Relaxed structures from a DFT study of these cases:
- solid Nb(acac)(OMe)3Cl; molecular crystal, 8 formula units per primitive cell
- gaseous Nb(acac)(OMe)3Cl; 8 formula units per primitive cell

They can include metastable forms, forms that only their symmetry keeps from distorting, and reference structures, such as a clean host or a free molecule. Many lattices were held, and may come from another functional.

The crystal (NbC8H16O5Cl), relaxed in rev-vdW-DF2 with the lattice free:
{"group": "Pbca", "cell": {"a": 12.298, "b": 12.879, "c": 15.332}, "sites": [["C", "8c", 0.0021, 0.0911, 0.7639], ["C", "8c", 0.0046, 0.6184, 0.101], ["C", "8c", 0.0814, 0.1709, 0.4517], ["C", "8c", 0.139, 0.5699, 0.5368], ["C", "8c", 0.1426, 0.2481, 0.9157], ["C", "8c", 0.2012, 0.6221, 0.9124], ["C", "8c", 0.2257, 0.1958, 0.9601], ["C", "8c", 0.2286, 0.6178, 0.2417], ["Cl", "8c", 0.0318, 0.1798, 0.142], ["H", "8c", 0.0064, 0.1317, 0.3287], ["H", "8c", 0.0081, 0.5348, 0.0861], ["H", "8c", 0.0224, 0.0614, 0.8292], ["H", "8c", 0.0443, 0.6643, 0.7304], ["H", "8c", 0.0484, 0.5328, 0.7696], ["H", "8c", 0.0699, 0.6244, 0.5327], ["H", "8c", 0.0843, 0.6514, 0.0821], ["H", "8c", 0.1083, 0.0097, 0.0465], ["H", "8c", 0.1255, 0.6639, 0.8955], ["H", "8c", 0.1303, 0.2296, 0.8472], ["H", "8c", 0.1578, 0.6122, 0.2855], ["H", "8c", 0.179, 0.5564, 0.9547], ["H", "8c", 0.1851, 0.5743, 0.4751], ["H", "8c", 0.1981, 0.0887, 0.2754], ["H", "8c", 0.2151, 0.5703, 0.183], ["H", "8c", 0.2387, 0.5946, 0.8515], ["Nb", "8c", 0.1811, 0.191, 0.6388], ["O", "8c", 0.0942, 0.1374, 0.5309], ["O", "8c", 0.0992, 0.1086, 0.7164], ["O", "8c", 0.207, 0.5968, 0.6083], ["O", "8c", 0.2443, 0.7232, 0.2185], ["O", "8c", 0.2469, 0.21, 0.0419]]}

A free molecule (8 C, 1 Cl, 16 H, 1 Nb and 5 O atoms), relaxed in rev-vdW-DF2:
31
pbc="F F F"
H -0.769 -2.368 2.194
H 3.192 3.579 -0.166
H 1.907 3.431 1.089
H 3.104 2.109 0.868
H 1.884 -1.918 -1.366
H 1.707 -1.716 -3.141
H 0.271 -2.11 -2.137
H -2.961 1.389 -2.035
H -2.499 2.903 -2.89
H -2.655 2.889 -1.094
H -3.567 -1.263 0.646
H -2.838 -2.821 1.145
H -2.963 -2.375 -0.592
H 2.713 -1.701 2.124
H 1.916 -0.612 3.27
H 1.385 -2.32 3.166
Cl -0.818 2.062 1.197
O -1.258 -0.416 -0.452
O 1.193 -0.125 0.721
O 1.661 2.279 -0.6
O 0.977 -0.17 -2
O -0.984 1.965 -1.866
C -0.508 -1.606 1.461
C -1.448 -1.297 0.468
C 0.77 -1.033 1.529
C 2.512 2.882 0.347
C 1.221 -1.545 -2.167
C -2.347 2.305 -1.978
C -2.776 -1.997 0.424
C 1.745 -1.46 2.588
Nb 0.234 1.061 -0.753
